Relaxed structures from a DFT study of atomic H adsorbed on Mo(321) precovered with 10.8 H per nm²

They can include metastable forms and reference structures, such as a clean host or a free molecule. Learned potentials proposed many of the starting structures, and made any amorphous part.

A slab (H13Mo66), relaxed in rev-vdW-DF2 with the first 30 atoms held:
79
Lattice="9.9571 0 0 -1.9914 11.1768 0 0 0 22.5" pbc="T T F"
Mo 0 0 6
Mo 7.966 1.863 6
Mo 5.974 3.726 6
Mo 3.983 5.588 6
Mo 1.991 7.451 6
Mo 0 9.314 6
Mo 2.987 0.532 6.841
Mo 0.996 2.395 6.841
Mo 8.961 4.258 6.841
Mo 6.97 6.121 6.841
Mo 4.978 7.983 6.841
Mo 2.987 9.846 6.841
Mo 5.974 1.065 7.683
Mo 3.983 2.927 7.683
Mo 1.991 4.79 7.683
Mo 0 6.653 7.683
Mo 7.966 8.516 7.683
Mo 5.974 10.379 7.683
Mo 8.961 1.597 8.525
Mo 6.97 3.46 8.525
Mo 4.978 5.322 8.525
Mo 2.987 7.185 8.525
Mo 0.996 9.048 8.525
Mo -0.996 10.911 8.525
Mo 3.983 0.266 9.366
Mo 1.991 2.129 9.366
Mo 0 3.992 9.366
Mo 7.966 5.854 9.366
Mo 5.974 7.717 9.366
Mo 3.983 9.58 9.366
Mo 6.992 0.802 10.222
Mo 4.999 2.66 10.221
Mo 3.002 4.525 10.214
Mo 1.008 6.389 10.214
Mo -0.984 8.255 10.219
Mo 6.987 10.121 10.22
Mo 0.037 1.315 11.067
Mo 8.006 3.178 11.065
Mo 6.009 5.047 11.063
Mo 4.013 6.903 11.061
Mo 2.02 8.758 11.054
Mo 0.044 10.631 11.066
Mo 3.003 1.862 11.874
Mo 1.014 3.721 11.871
Mo -0.989 5.592 11.874
Mo 6.977 7.45 11.88
Mo 4.982 9.306 11.865
Mo 3.011 11.16 11.904
Mo 7.951 0.479 12.802
Mo 5.96 2.339 12.766
Mo 3.955 4.193 12.767
Mo 1.958 6.057 12.77
Mo -0.027 7.923 12.764
Mo 7.953 9.778 12.763
Mo 1.011 1.112 13.51
Mo 8.979 2.984 13.496
Mo 6.973 4.819 13.499
Mo 4.978 6.64 13.499
Mo 2.969 8.522 13.543
Mo 0.972 10.412 13.511
H 9.171 1.247 14.267
Mo 3.924 1.568 14.329
H 7.119 3.057 14.258
Mo 1.938 3.434 14.334
H 5.11 4.892 14.271
Mo -0.052 5.305 14.325
H 3.116 6.739 14.258
Mo 7.887 7.168 14.331
H 1.118 8.636 14.268
Mo 5.922 8.975 14.309
H -0.871 10.518 14.27
Mo 3.866 10.886 14.286
H 5.726 10.889 14.749
H 4.056 9.149 15.134
H 5.045 0.754 15.626
H 3.074 2.63 15.635
H 1.048 4.47 15.636
H -0.908 6.384 15.619
H 7.055 8.234 15.642

A slab (H13Mo66), relaxed in rev-vdW-DF2 with the first 30 atoms held:
79
Lattice="9.9571 0 0 -1.9914 11.1768 0 0 0 22.5" pbc="T T F"
Mo 0 0 6
Mo 7.966 1.863 6
Mo 5.974 3.726 6
Mo 3.983 5.588 6
Mo 1.991 7.451 6
Mo 0 9.314 6
Mo 2.987 0.532 6.841
Mo 0.996 2.395 6.841
Mo 8.961 4.258 6.841
Mo 6.97 6.121 6.841
Mo 4.978 7.983 6.841
Mo 2.987 9.846 6.841
Mo 5.974 1.065 7.683
Mo 3.983 2.927 7.683
Mo 1.991 4.79 7.683
Mo 0 6.653 7.683
Mo 7.966 8.516 7.683
Mo 5.974 10.379 7.683
Mo 8.961 1.597 8.525
Mo 6.97 3.46 8.525
Mo 4.978 5.322 8.525
Mo 2.987 7.185 8.525
Mo 0.996 9.048 8.525
Mo -0.996 10.911 8.525
Mo 3.983 0.266 9.366
Mo 1.991 2.129 9.366
Mo 0 3.992 9.366
Mo 7.966 5.854 9.366
Mo 5.974 7.717 9.366
Mo 3.983 9.58 9.366
Mo 6.979 0.804 10.22
Mo 4.995 2.665 10.214
Mo 3.007 4.529 10.224
Mo 1.015 6.386 10.223
Mo -0.982 8.251 10.216
Mo 6.983 10.116 10.216
Mo 0.026 1.307 11.047
Mo 8.006 3.179 11.065
Mo 6.014 5.041 11.066
Mo 4.021 6.909 11.063
Mo 2.025 8.772 11.064
Mo 0.03 10.633 11.067
Mo 4.981 -0.001 11.881
Mo 2.992 1.858 11.874
Mo 1.011 3.711 11.897
Mo -0.98 5.585 11.875
Mo 6.983 7.446 11.871
Mo 4.984 9.317 11.873
Mo 7.937 0.471 12.764
Mo 5.952 2.334 12.769
Mo 3.957 4.205 12.753
Mo 1.969 6.058 12.773
Mo -0.033 7.918 12.769
Mo 7.927 9.778 12.769
Mo 0.985 1.074 13.547
Mo 8.953 2.963 13.507
Mo 6.974 4.834 13.507
Mo 4.983 6.698 13.494
Mo 2.988 8.546 13.5
Mo 0.993 10.368 13.498
H 5.143 4.944 14.246
H 9.087 1.185 14.261
Mo 3.932 1.575 14.328
H 7.098 3.061 14.262
Mo 1.905 3.416 14.33
Mo -0.047 5.286 14.334
H 3.129 6.782 14.259
Mo 7.909 7.151 14.332
H 1.134 8.619 14.269
Mo 5.913 9.027 14.325
H -0.871 10.467 14.256
Mo 3.901 10.897 14.33
H 1.992 1.634 15.118
H 3.555 3.193 15.258
H 5.044 0.772 15.642
H 1.067 4.475 15.643
H -0.918 6.343 15.632
H 7.013 8.186 15.632
H 5.061 10.105 15.619

A slab (H13Mo66), relaxed in rev-vdW-DF2 with the first 30 atoms held:
79
Lattice="9.9571 0 0 -1.9914 11.1768 0 0 0 22.5" pbc="T T F"
Mo 0 0 6
Mo 7.966 1.863 6
Mo 5.974 3.726 6
Mo 3.983 5.588 6
Mo 1.991 7.451 6
Mo 0 9.314 6
Mo 2.987 0.532 6.841
Mo 0.996 2.395 6.841
Mo 8.961 4.258 6.841
Mo 6.97 6.121 6.841
Mo 4.978 7.983 6.841
Mo 2.987 9.846 6.841
Mo 5.974 1.065 7.683
Mo 3.983 2.927 7.683
Mo 1.991 4.79 7.683
Mo 0 6.653 7.683
Mo 7.966 8.516 7.683
Mo 5.974 10.379 7.683
Mo 8.961 1.597 8.525
Mo 6.97 3.46 8.525
Mo 4.978 5.322 8.525
Mo 2.987 7.185 8.525
Mo 0.996 9.048 8.525
Mo -0.996 10.911 8.525
Mo 3.983 0.266 9.366
Mo 1.991 2.129 9.366
Mo 0 3.992 9.366
Mo 7.966 5.854 9.366
Mo 5.974 7.717 9.366
Mo 3.983 9.58 9.366
Mo 6.989 0.803 10.223
Mo 4.997 2.661 10.222
Mo 3.001 4.526 10.216
Mo 1.009 6.391 10.216
Mo -0.987 8.255 10.22
Mo 6.986 10.116 10.213
Mo 2.017 8.759 11.048
Mo 0.04 1.315 11.066
Mo 8.004 3.184 11.062
Mo 6.008 5.047 11.064
Mo 4.013 6.907 11.067
Mo 0.04 10.63 11.065
Mo 3.003 1.86 11.875
Mo 1.008 3.721 11.87
Mo -0.991 5.591 11.873
Mo 6.973 7.451 11.881
Mo 4.983 9.309 11.874
Mo 3.002 11.163 11.897
Mo 7.94 0.478 12.751
Mo 5.951 2.332 12.773
Mo 3.95 4.192 12.77
Mo 1.952 6.053 12.769
Mo -0.029 7.922 12.764
Mo 7.944 9.786 12.768
Mo 0.999 1.109 13.507
Mo 8.966 2.972 13.494
Mo 6.97 4.82 13.499
Mo 4.975 6.642 13.499
Mo 2.976 8.525 13.546
Mo 0.987 10.415 13.507
H 9.126 1.217 14.247
Mo 3.937 1.56 14.334
H 7.113 3.054 14.258
Mo 1.936 3.425 14.332
H 5.115 4.894 14.27
Mo -0.062 5.301 14.325
H 3.111 6.742 14.258
Mo 7.883 7.172 14.329
H 1.122 8.636 14.26
Mo 5.921 9.027 14.327
H -0.868 10.512 14.261
Mo 3.898 10.868 14.331
H 3.978 9.085 15.119
H 5.54 10.632 15.273
H 5.049 0.75 15.645
H 3.066 2.618 15.632
H 1.039 4.46 15.631
H -0.915 6.378 15.618
H 7.038 8.228 15.641

A slab (H13Mo66), relaxed in rev-vdW-DF2 with the first 30 atoms held:
79
Lattice="9.9571 0 0 -1.9914 11.1768 0 0 0 22.5" pbc="T T F"
Mo 0 0 6
Mo 7.966 1.863 6
Mo 5.974 3.726 6
Mo 3.983 5.588 6
Mo 1.991 7.451 6
Mo 0 9.314 6
Mo 2.987 0.532 6.841
Mo 0.996 2.395 6.841
Mo 8.961 4.258 6.841
Mo 6.97 6.121 6.841
Mo 4.978 7.983 6.841
Mo 2.987 9.846 6.841
Mo 5.974 1.065 7.683
Mo 3.983 2.927 7.683
Mo 1.991 4.79 7.683
Mo 0 6.653 7.683
Mo 7.966 8.516 7.683
Mo 5.974 10.379 7.683
Mo 8.961 1.597 8.525
Mo 6.97 3.46 8.525
Mo 4.978 5.322 8.525
Mo 2.987 7.185 8.525
Mo 0.996 9.048 8.525
Mo -0.996 10.911 8.525
Mo 3.983 0.266 9.366
Mo 1.991 2.129 9.366
Mo 0 3.992 9.366
Mo 7.966 5.854 9.366
Mo 5.974 7.717 9.366
Mo 3.983 9.58 9.366
Mo 6.985 0.801 10.212
Mo 4.996 2.666 10.222
Mo 3.006 4.523 10.224
Mo 1.01 6.391 10.217
Mo -0.98 8.253 10.216
Mo 6.98 10.12 10.22
Mo 0.026 10.618 11.04
Mo 0.04 1.316 11.067
Mo 8.004 3.174 11.067
Mo 6.012 5.05 11.063
Mo 4.018 6.906 11.064
Mo 2.02 8.775 11.069
Mo 3.002 1.845 11.897
Mo 1.01 3.726 11.874
Mo -0.982 5.583 11.873
Mo 6.979 7.452 11.872
Mo 4.982 9.308 11.869
Mo 2.986 11.174 11.879
Mo 5.948 2.354 12.742
Mo 7.922 0.465 12.776
Mo 3.961 4.188 12.777
Mo 1.963 6.055 12.77
Mo -0.027 7.914 12.776
Mo 7.934 9.778 12.758
Mo 0.973 1.105 13.496
Mo 8.959 2.97 13.507
Mo 6.971 4.834 13.499
Mo 4.982 6.691 13.504
Mo 2.997 8.534 13.498
Mo 1.001 10.402 13.577
H 7.114 3.069 14.245
H -0.881 10.48 14.218
H 9.081 1.193 14.258
Mo 1.932 3.425 14.33
H 5.117 4.92 14.259
Mo -0.063 5.291 14.333
H 3.131 6.774 14.262
Mo 7.909 7.16 14.33
H 1.143 8.612 14.275
Mo 5.912 9.016 14.332
Mo 3.964 10.904 14.315
Mo 3.868 1.526 14.357
H 1.321 11.126 15.274
H 5.377 1.132 15.445
H 1.072 4.485 15.63
H -0.941 6.33 15.639
H 7.071 8.245 15.629
H 5.042 10.057 15.641
H 2.986 2.565 15.658

A slab (H13Mo66), relaxed in rev-vdW-DF2 with the first 30 atoms held:
79
Lattice="9.9571 0 0 -1.9914 11.1768 0 0 0 22.5" pbc="T T F"
Mo 0 0 6
Mo 7.966 1.863 6
Mo 5.974 3.726 6
Mo 3.983 5.588 6
Mo 1.991 7.451 6
Mo 0 9.314 6
Mo 2.987 0.532 6.841
Mo 0.996 2.395 6.841
Mo 8.961 4.258 6.841
Mo 6.97 6.121 6.841
Mo 4.978 7.983 6.841
Mo 2.987 9.846 6.841
Mo 5.974 1.065 7.683
Mo 3.983 2.927 7.683
Mo 1.991 4.79 7.683
Mo 0 6.653 7.683
Mo 7.966 8.516 7.683
Mo 5.974 10.379 7.683
Mo 8.961 1.597 8.525
Mo 6.97 3.46 8.525
Mo 4.978 5.322 8.525
Mo 2.987 7.185 8.525
Mo 0.996 9.048 8.525
Mo -0.996 10.911 8.525
Mo 3.983 0.266 9.366
Mo 1.991 2.129 9.366
Mo 0 3.992 9.366
Mo 7.966 5.854 9.366
Mo 5.974 7.717 9.366
Mo 3.983 9.58 9.366
Mo 6.991 0.795 10.218
Mo 4.995 2.66 10.214
Mo 3 4.527 10.215
Mo 1.011 6.396 10.219
Mo -0.975 8.259 10.225
Mo 6.993 10.111 10.222
Mo 0.042 1.317 11.062
Mo 8 3.181 11.059
Mo 6.001 5.034 11.06
Mo 4.021 6.896 11.063
Mo 2.035 8.769 11.066
Mo 0.039 10.627 11.066
Mo 3.007 1.861 11.873
Mo 1.008 3.733 11.874
Mo -0.989 5.584 11.866
Mo 6.995 7.429 11.903
Mo 5.005 9.301 11.903
Mo 3.005 11.174 11.874
Mo 7.959 0.478 12.76
Mo 5.954 2.328 12.768
Mo 3.958 4.198 12.769
Mo 1.981 6.062 12.765
Mo -0.007 7.91 12.775
Mo 7.966 9.807 12.8
Mo 1.026 1.119 13.49
Mo 8.974 2.931 13.488
Mo 6.955 4.74 13.524
Mo 4.946 6.656 13.547
Mo 2.964 8.556 13.516
Mo 1.016 10.428 13.51
H 9.113 1.186 14.261
Mo 3.936 1.581 14.334
H 7.099 2.995 14.28
Mo 1.949 3.449 14.322
H 5.106 4.874 14.275
Mo -0.067 5.268 14.302
H 3.107 6.788 14.287
Mo 7.896 7.123 14.277
H 1.122 8.657 14.276
Mo 5.853 9.04 14.274
H -0.779 10.57 14.272
Mo 3.916 10.881 14.332
H 7.754 9.034 14.667
H 8.076 5.441 15.138
H 6.051 7.311 15.121
H 5.031 0.735 15.646
H 3.043 2.617 15.638
H 1.105 4.543 15.615
H 5.082 10.106 15.616
